Relaxed structures: Fm-3m Pb(100) on I4/m Hf5Te4(110)

9 cells of Pb(100) on 4 of Hf5Te4(110), with [01-3] along [1-1-1]; the film is strained by +4.4% and −1.6% in the plane and −2.4% along its normal. The learned potential PET-MAD placed the film on the substrate, for up to three pairs of terminations. DFT then relaxed up to 6 Å on each side of the interface, with the rest of the substrate held and the rest of the film rigid, and the same atoms of each slab alone.

The interface (Hf40Pb45Te32), relaxed in r2SCAN+rVV10:
117
Lattice="-1.8867 7.5406 0 -15.0938 0 0 0 0 38.4" pbc="T T F"
Te -13.208 5.839 6.684
Te -9.435 5.839 6.684
Te -5.662 5.839 6.684
Te -1.888 5.839 6.684
Hf -13.211 0.43 7.103
Hf -9.438 0.43 7.103
Hf -5.664 0.43 7.103
Hf -1.891 0.43 7.103
Te -15.094 2.562 7.403
Te -11.321 2.562 7.403
Te -7.547 2.562 7.403
Te -3.774 2.562 7.403
Hf -15.094 5.094 8.787
Hf -11.32 5.094 8.787
Hf -7.547 5.094 8.787
Hf -3.774 5.094 8.787
Hf -13.211 7.534 9.295
Hf -9.438 7.534 9.295
Hf -5.664 7.534 9.295
Hf -1.891 7.534 9.295
Hf -13.207 2.426 9.654
Hf -9.434 2.426 9.654
Hf -5.66 2.426 9.654
Hf -1.887 2.426 9.654
Te -13.207 5.004 11.007
Te -9.434 5.004 11.007
Te -5.66 5.004 11.007
Te -1.887 5.004 11.007
Hf -15.094 7.104 11.673
Hf -11.32 7.104 11.673
Hf -7.547 7.104 11.673
Hf -3.773 7.104 11.673
Te -15.094 1.761 11.782
Te -11.32 1.761 11.782
Te -7.547 1.761 11.782
Te -3.773 1.761 11.782
Te -15.094 5.779 14.249
Te -11.32 5.779 14.249
Te -7.547 5.779 14.249
Te -3.773 5.779 14.249
Hf -15.094 0.436 14.358
Hf -11.32 0.436 14.358
Hf -7.547 0.436 14.358
Hf -3.773 0.436 14.358
Te -13.22 2.538 14.989
Te -9.432 2.541 15
Te -5.662 2.541 15.009
Te -1.89 2.533 14.997
Hf -13.216 5.113 16.338
Hf -9.42 5.119 16.341
Hf -1.864 5.103 16.349
Hf -5.65 5.12 16.363
Hf -15.089 7.528 16.796
Hf -11.308 7.537 16.789
Hf -7.543 7.537 16.798
Hf -3.757 7.524 16.795
Hf -15.096 2.43 17.183
Hf -11.344 2.441 17.164
Hf -3.769 2.437 17.184
Hf -7.557 2.455 17.188
Te -11.31 4.98 18.496
Te -7.548 5.018 18.536
Te -3.743 4.996 18.534
Te -15.065 4.969 18.553
Hf -13.2 7.077 19.202
Te -5.668 1.734 19.288
Te -1.887 1.72 19.283
Te -13.22 1.766 19.305
Te -9.471 1.776 19.274
Hf -5.635 7.035 19.35
Hf -1.813 7.036 19.288
Hf -9.496 7.081 19.301
Pb -1.848 4.284 21.728
Pb -5.046 4.844 21.701
Pb -8.285 5.557 21.817
Pb -11.593 6.055 21.765
Pb -14.782 6.798 21.966
Pb -2.986 7.459 22.108
Pb -4.372 0.628 22.239
Pb -7.885 1.301 22.22
Pb -11.411 2.76 22.257
Pb -13.713 1.383 24.414
Pb -2.267 2.245 24.433
Pb -5.901 3.032 24.402
Pb -10.246 0.475 24.486
Pb -13.097 4.691 24.516
Pb -9.452 3.875 24.611
Pb -1.502 5.575 24.653
Pb -5.11 6.352 24.678
Pb -8.654 7.184 24.706
Pb -1.015 0.113 26.887
Pb -4.579 0.95 26.887
Pb -8.142 1.788 26.887
Pb -11.706 2.626 26.887
Pb -15.27 3.464 26.887
Pb -3.74 4.302 26.887
Pb -7.304 5.14 26.887
Pb -10.868 5.978 26.887
Pb -14.431 6.815 26.887
Pb -10.346 0.528 29.393
Pb -13.91 1.366 29.393
Pb -2.38 2.204 29.393
Pb -5.944 3.042 29.393
Pb -9.508 3.879 29.393
Pb -13.072 4.717 29.393
Pb -1.542 5.555 29.393
Pb -5.105 6.393 29.393
Pb -8.669 7.231 29.393
Pb -1.013 0.108 31.713
Pb -4.576 0.946 31.713
Pb -8.14 1.784 31.713
Pb -11.704 2.622 31.713
Pb -15.268 3.459 31.713
Pb -3.738 4.297 31.713
Pb -7.302 5.135 31.713
Pb -10.866 5.973 31.713
Pb -14.429 6.811 31.713

The strained slab of Fm-3m Pb(100) alone (Pb45), relaxed in r2SCAN+rVV10:
45
Lattice="-1.8867 7.5406 0 -15.0938 0 0 0 0 23.04" pbc="T T F"
Pb -1.014 0.056 6.786
Pb -4.545 0.886 6.8
Pb -8.182 1.736 6.79
Pb -11.654 2.555 6.798
Pb -15.321 3.417 6.79
Pb -3.655 4.231 6.794
Pb -7.376 5.103 6.795
Pb -10.81 5.919 6.787
Pb -14.454 6.77 6.802
Pb -13.912 1.334 9.045
Pb -5.944 3 9.021
Pb -13.064 4.66 9.026
Pb -5.101 6.32 9.039
Pb -10.343 0.455 9.061
Pb -2.376 2.136 9.081
Pb -9.507 3.827 9.088
Pb -1.533 5.517 9.081
Pb -8.663 7.204 9.066
Pb -1.008 0.06 11.514
Pb -4.572 0.898 11.514
Pb -8.136 1.736 11.514
Pb -11.7 2.573 11.514
Pb -15.263 3.411 11.514
Pb -3.733 4.249 11.514
Pb -7.297 5.087 11.514
Pb -10.861 5.925 11.514
Pb -14.425 6.763 11.514
Pb -10.34 0.475 14.02
Pb -13.903 1.313 14.02
Pb -2.373 2.151 14.02
Pb -5.937 2.989 14.02
Pb -9.501 3.826 14.02
Pb -13.065 4.664 14.02
Pb -1.535 5.502 14.02
Pb -5.099 6.34 14.02
Pb -8.663 7.178 14.02
Pb -1.006 0.055 16.34
Pb -4.57 0.893 16.34
Pb -8.134 1.731 16.34
Pb -11.698 2.569 16.34
Pb -15.261 3.406 16.34
Pb -3.731 4.244 16.34
Pb -7.295 5.082 16.34
Pb -10.859 5.92 16.34
Pb -14.423 6.758 16.34
